Relaxed structures from a DFT study of these cases:
- N on O's site near the interface of amorphous HfO2 on amorphous InGa3Zn2O8
- N on O's site with added H near the interface of amorphous HfO2 on amorphous InGa3Zn2O8

They can include metastable forms and reference structures, such as a clean host or a free molecule. Learned potentials proposed many of the starting structures, and made any amorphous part.

A periodic cell (Ga30Hf40In10NO159Zn20, charge -1), relaxed in HSE06:
260
Lattice="11 0 0 0 11 0 0 0 25.96" pbc="T T T"
O 6.275 8.396 0.009
Ga 0.864 4.848 0.167
O 0.646 1.35 0.402
Ga 1.806 9.367 0.573
O 4.512 5.752 0.719
O 4.305 10.989 0.659
O 0.474 8.111 0.839
O 10.282 5.848 0.921
O 3.446 8.47 0.897
Zn 4.779 1.893 0.995
In 9.766 2.443 1.115
O 7.722 9.973 1.284
O 1.833 5.51 1.641
Zn 7.309 0.856 1.699
O 7.176 5.85 1.707
Zn 7.07 7.975 1.791
In 9.784 9.806 1.833
O 1.05 10.381 1.956
O 6.242 2.608 2.147
Zn 5.73 4.56 2.119
Ga 4.503 9.778 2.097
Ga 1.412 1.296 2.163
O 3.157 2.036 2.158
Ga 0.529 6.775 2.245
O 9.002 7.776 2.336
O 0.595 3.032 2.408
O 9.354 0.865 2.476
O 8.91 3.744 2.537
Ga 8.895 5.633 2.532
In 3.48 6.755 2.455
Zn 2.625 3.836 2.725
O 5.218 8.08 2.857
O 5.788 0.044 2.973
O 1.754 7.86 3.087
O 4.234 4.914 3.365
O 10.6 5.813 3.525
O 3.351 10.191 3.475
Zn 7.607 2.845 3.639
Zn 4.083 1.03 3.697
Ga 1.526 9.655 3.729
Ga 0.15 4.085 3.894
O 10.279 9.641 3.949
O 1.187 0.763 4.096
O 8.209 6.055 4.301
In 10.108 0.787 4.528
In 9.061 7.963 4.498
Ga 6.758 10.646 4.464
O 1.877 4.337 4.55
O 7.104 8.879 4.648
Ga 5.445 7.875 4.717
O 8.033 0.972 4.926
O 3.48 6.899 4.886
O 10.216 2.985 5.029
O 3.698 2.141 5.144
O 6.635 3.578 5.078
Ga 3.461 5.053 5.168
O 1.541 9.187 5.532
Ga 7.238 5.198 5.556
O 5.918 6.435 5.715
O 5.889 0.231 5.964
In 2.007 1.272 6.03
Ga 2.786 8.051 6.141
Zn 5.093 2.917 6.151
O 4.608 8.682 6.318
O 9.714 7.91 6.462
O 10.744 0.309 6.552
Zn 0.025 9.33 6.714
Ga 7.451 1.092 6.76
Ga 10.439 3.392 6.806
O 4.083 4.542 6.843
Ga 4.7 10.412 7.097
N 3.016 0.049 7.344
O 1.049 2.662 7.295
O 10.533 5.148 7.281
O 7.943 5.181 7.282
Zn 5.648 7.24 7.413
O 6.315 2.316 7.562
O 9.082 2.32 7.583
Ga 9.118 6.611 7.618
O 2.051 7.435 7.714
O 8.285 10.759 7.803
Ga 9.908 0.612 8.209
Zn 0.933 5.894 8.248
O 7.393 7.634 8.244
O 5.77 10.357 8.604
In 7.676 3.595 8.675
O 0.368 9.848 8.691
Ga 4.202 4.678 8.772
Ga 2.22 10.398 8.846
O 4.538 6.665 8.896
Ga 7.422 9.408 8.853
Zn 1.771 2.601 9.009
Zn 5.432 1.501 9.141
O 3.759 2.893 9.174
O 10.181 6.893 9.208
Ga 2.833 7.413 9.455
O 6.009 4.637 9.576
O 2.363 5.483 9.597
O 3.397 9.184 9.666
O 1.939 0.78 10.028
O 9.876 0.999 10.044
Ga 10.708 8.694 10.006
O 7.144 2.054 10.087
O 8.929 9.316 10.133
In 6.313 6.645 10.191
O 8.851 4.159 10.45
O 6.41 8.822 10.499
O 1.29 7.809 10.611
O 1.07 3.174 10.729
Ga 9.543 5.869 10.671
Ga 4.846 9.881 10.67
O 4.839 0.703 10.775
Ga 8.276 0.942 11.006
Zn 0.453 0.435 11.136
In 3.323 1.99 11.198
O 8.135 6.849 11.185
Ga 1.817 4.809 11.369
Zn 7.211 3.479 11.546
O 3.498 4.015 11.707
O 10.96 5.342 11.7
Ga 7.939 8.805 11.678
O 5.083 6.666 11.881
O 0.072 9.603 11.87
In 10.267 3.145 12.012
O 7.689 10.691 12.214
O 4.543 9.396 12.407
O 8.346 2.107 12.499
Ga 4.701 5.052 12.525
Ga 1.12 8.042 12.492
O 10.992 1.302 12.835
O 2.1 6.333 12.828
O 2.842 0.978 12.948
O 6.196 4.1 12.977
Zn 5.689 8.059 13.188
O 1.276 3.733 13.338
O 10.592 7.415 13.432
O 7.594 8.252 13.371
Zn 10.378 10.419 13.472
Zn 3.449 10.234 13.626
O 9.709 4.193 13.811
Hf 0.249 5.523 13.864
Hf 7.417 0.801 14.08
Hf 1.569 1.965 14.092
O 2.106 8.626 14.059
O 4.287 5.24 14.377
Zn 8.921 7.478 14.525
O 5.737 2.019 14.719
Hf 3.172 6.926 14.7
O 8.917 10.68 14.734
Hf 5.72 4.01 15.042
O 4.918 7.931 14.974
O 0.51 10.761 15.076
O 8.485 2.129 15.335
O 6.122 10.613 15.279
O 1.657 5.682 15.363
O 3.043 2.453 15.507
O 3.293 10.584 15.533
O 7.314 5.044 15.594
O 10.074 5.939 15.62
O 0.429 2.162 15.771
Hf 9.126 4.087 15.799
Hf 9.944 0.838 16.107
Hf 4.604 0.979 16.113
O 7.957 7.888 16.157
Hf 1.577 9.447 16.152
Hf 6.162 8.849 16.424
O 2.708 7.669 16.601
O 10.995 8.1 16.722
O 5.41 3.935 17.038
O 10.954 4.099 17.051
Hf 0.672 6.188 17.072
Hf 1.831 2.973 17.154
O 10.087 10.375 17.508
O 5.943 1.192 17.619
O 5.485 7.169 17.555
O 8.442 4.264 17.717
Hf 9.13 8.482 17.747
Hf 6.843 5.601 17.807
O 9.529 1.825 17.885
O 3.495 1.862 17.892
O 4.937 9.691 17.921
O 7.478 9.673 17.91
O 2.151 10.08 17.899
O 2.168 4.817 18.008
Hf 3.684 8.064 18.434
O 1.051 1.76 18.565
O 8.237 6.829 18.682
Hf 5.274 2.821 18.806
Hf 10.056 3.637 18.899
O 10.754 5.749 18.911
O 1.66 7.503 18.994
Hf 6.402 10.92 19.214
Hf 10.075 0.412 19.252
Hf 2.671 0.484 19.318
O 6.083 4.739 19.429
O 10.132 8.417 19.549
O 3.831 6.426 19.663
O 6.911 2.081 19.802
Hf 1.776 5.612 19.916
O 4.624 0.92 19.987
O 3.265 9.403 20.091
O 8.361 10.794 20.111
O 0.776 10.77 20.177
O 0.731 3.886 20.32
O 8.861 4.511 20.272
O 4.191 3.429 20.439
Hf 9.457 6.492 20.443
O 9.874 2.068 20.455
Hf 0.963 8.756 20.511
O 6.139 9.741 20.928
O 2.365 1.59 21.134
Hf 4.73 5.315 21.182
Hf 7.587 3.263 21.28
O 0.407 6.78 21.269
O 8.056 7.679 21.319
Hf 0.563 2.278 21.528
O 2.653 5.585 21.742
Hf 8.1 9.622 21.799
Hf 4.372 9.045 21.868
O 10.266 9.46 21.929
Hf 4.208 2.001 22.006
O 6.627 4.909 21.98
O 5.282 7.178 22.002
O 2.281 8.431 22.14
O 6.22 2.149 22.508
O 9.124 5.716 22.484
O 4.237 10.961 22.529
O 8.693 2.805 22.917
O 4.235 3.967 22.903
Hf 7.226 6.679 22.948
O 0.475 3.455 23.124
Hf 1.632 6.762 23.072
O 0.426 0.926 23.238
O 7.162 8.718 23.463
O 8.667 10.745 23.477
Hf 10.658 10.142 23.734
Hf 9.667 4.355 23.845
O 3.168 1.703 24.02
O 0.345 8.206 23.97
O 4.266 8.923 24.012
Hf 7.103 2.218 24.41
O 3.1 6.362 24.401
O 0.301 5.787 24.49
O 5.785 5.973 24.458
Hf 3.93 10.857 24.567
O 6.089 0.319 24.694
Hf 1.273 2.166 24.676
O 8.446 6.662 24.737
Hf 4.141 4.49 24.785
O 8.015 3.977 24.998
O 1.932 10.306 24.976
Hf 7.496 9.94 25.13
O 5.421 3.014 25.404
O 2.323 3.825 25.444
Hf 10.189 7.357 25.386
Hf 4.624 7.46 25.364
O 10.668 3.493 25.522
O 9.599 9.417 25.479
Zn 7.212 5.516 25.802
O 8.227 1.345 25.885

A periodic cell (Ga30HHf40In10NO159Zn20, charge +1, net moment 1 μB), relaxed in r2SCAN:
261
Lattice="11 0 0 0 11 0 0 0 25.96" pbc="T T T"
O 6.26 8.422 0.024
Ga 0.873 4.856 0.194
O 0.624 1.327 0.356
Ga 1.823 9.379 0.558
O 4.289 10.997 0.661
O 4.518 5.754 0.768
O 0.472 8.141 0.867
O 3.444 8.463 0.94
Zn 4.801 1.895 0.97
O 10.293 5.86 0.952
In 9.755 2.441 1.073
O 7.742 9.957 1.308
Zn 7.312 0.849 1.69
O 1.834 5.542 1.689
O 7.186 5.865 1.712
Zn 7.103 7.983 1.76
In 9.834 9.81 1.799
O 1.097 10.406 1.954
Ga 1.429 1.308 2.09
O 3.178 2.035 2.145
Zn 5.692 4.579 2.06
Ga 4.5 9.78 2.087
O 6.247 2.637 2.157
O 0.609 3.053 2.328
Ga 0.528 6.818 2.277
O 9.04 7.784 2.347
O 9.372 0.86 2.462
Ga 8.91 5.658 2.512
In 3.479 6.76 2.518
O 8.979 3.763 2.567
Zn 2.607 3.837 2.662
O 5.807 0.056 2.937
O 5.238 8.081 2.88
O 1.732 7.908 3.168
O 4.208 4.847 3.382
O 3.389 10.213 3.506
Zn 7.61 2.888 3.598
O 10.618 5.837 3.575
Zn 4.119 1.056 3.667
Ga 0.093 4.059 3.821
Ga 1.552 9.715 3.752
O 10.38 9.644 3.977
O 1.195 0.816 4.061
O 8.19 6.081 4.292
Ga 6.79 10.673 4.418
In 10.106 0.785 4.495
In 9.14 7.951 4.489
O 1.826 4.067 4.602
Ga 5.58 7.917 4.69
O 7.185 8.921 4.689
O 8.044 0.992 4.9
O 3.316 6.744 4.896
O 10.184 2.97 5
O 3.776 2.152 5.158
O 6.75 3.538 5.155
Ga 3.381 4.922 5.151
Ga 7.239 5.225 5.554
O 1.679 9.359 5.638
O 5.87 6.432 5.688
O 5.876 0.283 5.896
In 1.931 1.558 5.886
Zn 5.174 2.957 6.116
Ga 2.736 7.955 6.087
O 4.567 8.669 6.224
O 10.751 0.354 6.55
O 9.74 7.936 6.475
Ga 7.463 1.164 6.708
Zn 0.022 9.367 6.668
Ga 10.332 3.454 6.755
O 4.059 4.493 6.844
Ga 4.696 10.386 6.951
N 2.941 0.083 7.215
O 0.974 2.763 7.295
O 7.909 5.204 7.295
O 10.49 5.193 7.258
Zn 5.636 7.274 7.376
O 6.247 2.273 7.62
O 9.013 2.346 7.551
Ga 9.1 6.637 7.622
O 1.999 7.447 7.7
O 8.242 10.807 7.806
Ga 9.883 0.634 8.187
Zn 0.892 5.906 8.249
O 7.386 7.641 8.213
H 3.747 2.467 8.262
O 5.725 10.28 8.477
In 7.604 3.623 8.694
Ga 4.129 4.812 8.729
O 0.347 9.821 8.659
Ga 7.426 9.404 8.826
Ga 2.142 10.386 8.798
O 4.508 6.758 8.856
Zn 1.375 2.647 9.071
O 3.519 2.972 9.054
Zn 5.778 1.172 9.168
O 10.174 6.903 9.218
Ga 2.788 7.443 9.438
O 5.888 4.645 9.52
O 2.361 5.489 9.572
O 3.354 9.227 9.601
O 1.892 0.822 9.905
O 9.95 1.028 10.016
Ga 10.683 8.689 10.009
O 7.225 2.018 10.121
O 8.91 9.358 10.12
In 6.293 6.651 10.164
O 8.803 4.178 10.433
O 6.383 8.862 10.462
O 4.742 0.674 10.643
O 1.289 7.809 10.604
Ga 9.525 5.872 10.689
Ga 4.777 9.836 10.697
O 1.12 3.153 10.827
Ga 8.384 0.909 11.038
Zn 0.501 0.397 11.15
In 3.263 1.98 11.17
O 8.113 6.878 11.158
Ga 1.843 4.847 11.415
Zn 7.284 3.457 11.612
O 3.546 4.013 11.588
O 10.948 5.309 11.689
Ga 7.913 8.819 11.68
O 5.064 6.67 11.853
O 0.055 9.592 11.852
In 10.295 3.135 12.09
O 7.678 10.69 12.216
O 4.52 9.364 12.419
O 8.405 2.088 12.516
Ga 4.724 5.034 12.497
Ga 1.117 8.031 12.493
O 0.008 1.26 12.819
O 2.096 6.302 12.797
O 2.825 0.925 12.896
O 6.213 4.092 12.97
Zn 5.69 8.021 13.202
O 1.276 3.701 13.36
O 10.578 7.401 13.408
O 7.588 8.242 13.374
Zn 10.375 10.393 13.486
Zn 3.446 10.207 13.658
O 9.686 4.208 13.824
Hf 0.238 5.517 13.888
O 2.104 8.603 14.041
Hf 7.415 0.789 14.113
Hf 1.591 1.914 14.121
O 4.275 5.229 14.335
Zn 8.916 7.462 14.541
O 5.738 2.018 14.725
Hf 3.177 6.924 14.71
O 8.926 10.661 14.749
O 4.921 7.926 14.974
O 0.544 10.79 15.046
Hf 5.706 4.01 15.058
O 8.478 2.127 15.341
O 6.123 10.604 15.267
O 1.657 5.678 15.365
O 3.058 2.447 15.493
O 3.284 10.582 15.534
O 7.307 5.048 15.591
O 10.065 5.948 15.624
O 0.425 2.181 15.768
Hf 9.114 4.087 15.826
Hf 9.953 0.849 16.113
Hf 4.608 0.973 16.131
O 7.951 7.874 16.164
Hf 1.554 9.455 16.177
Hf 6.168 8.857 16.435
O 2.706 7.681 16.599
O 10.99 8.103 16.707
O 5.384 3.958 17.038
O 10.956 4.115 17.058
Hf 0.68 6.2 17.09
Hf 1.838 2.993 17.159
O 10.136 10.381 17.5
O 5.965 1.217 17.611
O 5.476 7.194 17.563
O 8.432 4.276 17.734
Hf 9.136 8.493 17.75
Hf 6.846 5.634 17.812
O 9.527 1.836 17.881
O 3.502 1.866 17.888
O 4.933 9.733 17.903
O 7.494 9.7 17.897
O 2.143 10.093 17.907
O 2.184 4.832 18.014
Hf 3.683 8.089 18.441
O 1.054 1.789 18.57
O 8.236 6.851 18.693
Hf 5.28 2.844 18.807
Hf 10.061 3.652 18.91
O 10.751 5.769 18.912
O 1.658 7.519 18.989
Hf 6.416 10.947 19.218
Hf 10.077 0.42 19.255
Hf 2.684 0.501 19.326
O 6.085 4.77 19.43
O 10.138 8.443 19.549
O 3.841 6.46 19.677
O 6.925 2.102 19.796
Hf 1.787 5.628 19.929
O 4.639 0.939 19.99
O 3.268 9.428 20.094
O 8.365 10.811 20.115
O 0.779 10.796 20.19
O 0.738 3.904 20.323
O 8.871 4.535 20.288
O 4.19 3.447 20.436
O 9.866 2.085 20.456
Hf 9.464 6.512 20.459
Hf 0.97 8.778 20.518
O 6.14 9.748 20.92
O 2.377 1.602 21.133
Hf 4.748 5.331 21.182
Hf 7.61 3.267 21.282
O 0.413 6.794 21.276
O 8.053 7.693 21.327
Hf 0.57 2.284 21.518
O 2.666 5.596 21.753
Hf 8.099 9.639 21.805
Hf 4.378 9.05 21.871
O 10.269 9.469 21.934
Hf 4.219 2.015 22.003
O 6.644 4.913 21.991
O 5.293 7.184 22.023
O 2.29 8.444 22.148
O 6.233 2.149 22.507
O 9.14 5.745 22.511
O 4.247 10.969 22.526
O 8.714 2.805 22.923
O 4.248 3.978 22.907
Hf 7.231 6.693 22.961
O 0.5 3.476 23.114
Hf 1.64 6.771 23.081
O 0.44 0.94 23.225
O 7.156 8.736 23.474
O 8.668 10.771 23.483
Hf 10.668 10.16 23.735
Hf 9.688 4.359 23.84
O 3.186 1.726 24.021
O 0.352 8.217 23.978
O 4.271 8.923 24.026
Hf 7.117 2.219 24.399
O 3.1 6.36 24.424
O 0.313 5.798 24.513
O 5.788 5.974 24.485
Hf 3.937 10.866 24.558
O 6.089 0.331 24.705
Hf 1.285 2.184 24.655
Hf 4.147 4.488 24.786
O 8.437 6.697 24.771
O 8.043 3.971 25.021
O 1.938 10.307 24.956
Hf 7.502 9.952 25.134
O 5.445 3.025 25.411
Hf 10.196 7.367 25.39
Hf 4.622 7.462 25.379
O 10.684 3.508 25.515
O 2.337 3.829 25.49
O 9.61 9.437 25.486
Zn 7.221 5.506 25.806
O 8.224 1.325 25.893

A periodic cell (Ga30HHf40In10NO159Zn20, charge +2), relaxed in r2SCAN:
261
Lattice="11 0 0 0 11 0 0 0 25.96" pbc="T T T"
O 6.293 8.399 0.016
Ga 0.871 4.849 0.192
O 0.619 1.335 0.373
Ga 1.817 9.374 0.55
O 4.529 5.742 0.737
O 4.29 10.997 0.656
O 0.458 8.142 0.878
O 3.446 8.461 0.908
Zn 4.775 1.901 0.972
O 10.287 5.858 0.956
In 9.745 2.438 1.083
O 7.692 9.966 1.315
Zn 7.275 0.852 1.699
O 1.844 5.537 1.667
O 7.185 5.872 1.696
Zn 7.091 7.975 1.761
In 9.827 9.803 1.797
O 1.1 10.404 1.946
Ga 1.423 1.316 2.112
O 6.246 2.624 2.146
Zn 5.714 4.574 2.061
Ga 4.502 9.785 2.084
O 3.174 2.046 2.158
Ga 0.539 6.798 2.271
O 8.984 7.798 2.329
O 9.345 0.843 2.448
O 0.599 3.057 2.361
O 8.92 3.746 2.539
Ga 8.905 5.636 2.515
In 3.496 6.765 2.466
Zn 2.629 3.851 2.688
O 5.246 8.09 2.847
O 5.8 0.074 2.951
O 1.751 7.887 3.148
O 4.25 4.884 3.37
O 3.388 10.199 3.503
Zn 7.603 2.863 3.627
O 10.599 5.842 3.559
Zn 4.089 1.049 3.695
Ga 1.541 9.699 3.73
Ga 0.141 4.088 3.86
O 10.348 9.63 3.948
O 1.192 0.793 4.065
O 8.185 6.061 4.282
Ga 6.773 10.659 4.443
In 10.106 0.786 4.487
In 9.087 7.957 4.493
O 1.872 4.264 4.553
Ga 5.49 7.889 4.693
O 7.131 8.899 4.681
O 8.042 0.992 4.891
O 3.456 6.865 4.869
O 10.202 2.983 4.994
O 6.705 3.534 5.149
Ga 3.451 5.019 5.148
O 3.699 2.143 5.17
Ga 7.236 5.21 5.555
O 1.634 9.32 5.59
O 5.899 6.438 5.711
O 5.882 0.297 5.918
In 1.926 1.344 5.986
Zn 5.128 2.92 6.116
Ga 2.777 8.018 6.105
O 4.591 8.701 6.278
O 10.774 0.335 6.536
O 9.732 7.93 6.467
Ga 7.479 1.164 6.715
Zn 0.034 9.336 6.693
Ga 10.364 3.435 6.76
O 4.078 4.521 6.831
Ga 4.71 10.424 7.016
N 3.023 0.125 7.331
O 0.989 2.718 7.293
O 7.931 5.188 7.286
O 10.514 5.18 7.253
Zn 5.662 7.295 7.389
O 9.028 2.332 7.545
O 6.254 2.282 7.615
Ga 9.116 6.622 7.616
O 2.025 7.454 7.69
O 8.274 10.79 7.782
Ga 9.907 0.618 8.186
Zn 0.919 5.904 8.227
O 7.408 7.629 8.232
H 3.677 2.407 8.278
O 5.772 10.295 8.53
In 7.621 3.621 8.687
Ga 4.148 4.805 8.719
O 0.377 9.843 8.665
Ga 7.456 9.402 8.826
Ga 2.197 10.419 8.836
O 4.528 6.755 8.861
Zn 1.376 2.638 9.078
O 3.535 2.965 9.059
Zn 5.741 1.216 9.165
O 10.188 6.9 9.208
Ga 2.809 7.448 9.436
O 5.905 4.64 9.533
O 2.375 5.496 9.562
O 3.374 9.222 9.655
O 1.888 0.829 9.971
O 9.945 1.03 10.017
Ga 10.706 8.69 9.994
O 7.217 2.024 10.117
O 8.933 9.353 10.113
In 6.309 6.649 10.168
O 8.812 4.178 10.436
O 6.411 8.842 10.482
O 1.296 7.808 10.601
O 4.772 0.685 10.675
Ga 9.539 5.874 10.678
Ga 4.825 9.843 10.688
O 1.101 3.179 10.822
Ga 8.376 0.913 11.031
Zn 0.478 0.391 11.165
In 3.271 1.986 11.181
O 8.131 6.875 11.178
Ga 1.841 4.864 11.39
Zn 7.271 3.466 11.601
O 3.54 4.023 11.587
O 10.955 5.331 11.695
Ga 7.947 8.813 11.674
O 5.072 6.687 11.863
O 0.048 9.585 11.86
In 10.289 3.139 12.078
O 7.713 10.677 12.22
O 4.59 9.417 12.441
O 8.385 2.091 12.513
Ga 4.716 5.044 12.494
Ga 1.119 8.037 12.488
O 10.995 1.266 12.833
O 2.099 6.309 12.797
O 2.839 0.929 12.915
O 6.207 4.102 12.965
Zn 5.706 8.025 13.196
O 1.271 3.701 13.369
O 10.589 7.413 13.431
O 7.604 8.241 13.381
Zn 10.36 10.385 13.488
Zn 3.451 10.216 13.655
O 9.682 4.212 13.816
Hf 0.241 5.514 13.88
O 2.124 8.617 14.025
Hf 7.416 0.797 14.107
Hf 1.581 1.917 14.119
O 4.269 5.233 14.333
Zn 8.939 7.465 14.559
O 5.738 2.02 14.72
Hf 3.176 6.926 14.703
O 8.914 10.658 14.757
Hf 5.698 4.012 15.049
O 4.929 7.927 14.964
O 0.53 10.776 15.049
O 8.48 2.129 15.335
O 6.117 10.608 15.266
O 1.655 5.685 15.361
O 3.058 2.451 15.495
O 3.283 10.583 15.534
O 7.296 5.057 15.586
O 10.057 5.954 15.619
O 0.434 2.163 15.78
Hf 9.102 4.091 15.812
Hf 9.947 0.844 16.114
Hf 4.603 0.982 16.125
O 7.947 7.877 16.161
Hf 1.553 9.455 16.173
Hf 6.163 8.867 16.427
O 2.705 7.687 16.591
O 10.985 8.106 16.708
O 5.38 3.955 17.033
O 10.947 4.116 17.042
Hf 0.672 6.2 17.08
Hf 1.834 2.989 17.156
O 10.127 10.383 17.508
O 5.956 1.217 17.613
O 5.464 7.199 17.559
O 8.424 4.278 17.723
Hf 6.839 5.638 17.8
Hf 9.133 8.497 17.753
O 9.518 1.838 17.881
O 3.493 1.866 17.891
O 4.93 9.736 17.901
O 7.486 9.7 17.899
O 2.143 10.088 17.908
O 2.175 4.831 18.01
Hf 3.676 8.098 18.429
O 1.041 1.791 18.576
O 8.231 6.851 18.686
Hf 5.271 2.848 18.802
Hf 10.051 3.652 18.896
O 10.748 5.766 18.906
O 1.657 7.515 18.99
Hf 6.411 10.95 19.219
Hf 10.077 0.429 19.256
Hf 2.671 0.504 19.327
O 6.065 4.781 19.419
O 10.136 8.437 19.551
O 3.838 6.46 19.67
O 6.915 2.099 19.799
Hf 1.78 5.619 19.919
O 4.628 0.938 19.994
O 3.263 9.422 20.094
O 8.364 10.809 20.113
O 0.774 10.791 20.189
O 0.723 3.909 20.327
O 8.851 4.533 20.264
O 4.175 3.449 20.426
Hf 9.464 6.504 20.448
O 9.844 2.094 20.465
Hf 0.968 8.775 20.518
O 6.141 9.751 20.926
O 2.358 1.609 21.135
Hf 4.756 5.324 21.172
Hf 7.63 3.251 21.283
O 0.414 6.789 21.276
O 8.056 7.691 21.319
Hf 0.551 2.295 21.529
O 2.678 5.604 21.743
Hf 8.103 9.635 21.799
Hf 4.376 9.049 21.862
O 10.269 9.466 21.94
Hf 4.205 2.01 21.989
O 6.649 4.9 21.98
O 5.299 7.181 22.013
O 2.284 8.443 22.154
O 6.222 2.152 22.505
O 9.14 5.721 22.478
O 4.228 10.967 22.517
O 8.705 2.805 22.945
O 4.245 3.982 22.895
Hf 7.237 6.678 22.94
O 0.481 3.483 23.126
Hf 1.629 6.772 23.079
O 0.425 0.941 23.229
O 7.18 8.719 23.483
O 8.662 10.774 23.481
Hf 10.664 10.157 23.74
Hf 9.666 4.375 23.864
O 3.173 1.727 24.015
O 0.345 8.214 23.989
O 4.283 8.927 24.018
Hf 7.099 2.207 24.393
O 3.103 6.363 24.415
O 0.312 5.798 24.519
O 5.794 5.97 24.464
Hf 3.922 10.87 24.55
O 6.07 0.323 24.681
Hf 1.272 2.181 24.66
O 8.466 6.614 24.739
Hf 4.137 4.484 24.784
O 1.922 10.308 24.949
O 8.034 3.934 25.057
Hf 7.494 9.962 25.116
O 5.429 3.015 25.403
Hf 10.188 7.359 25.397
Hf 4.628 7.459 25.35
O 10.675 3.505 25.525
O 2.332 3.825 25.48
O 9.586 9.427 25.496
Zn 7.204 5.487 25.796
O 8.189 1.278 25.905
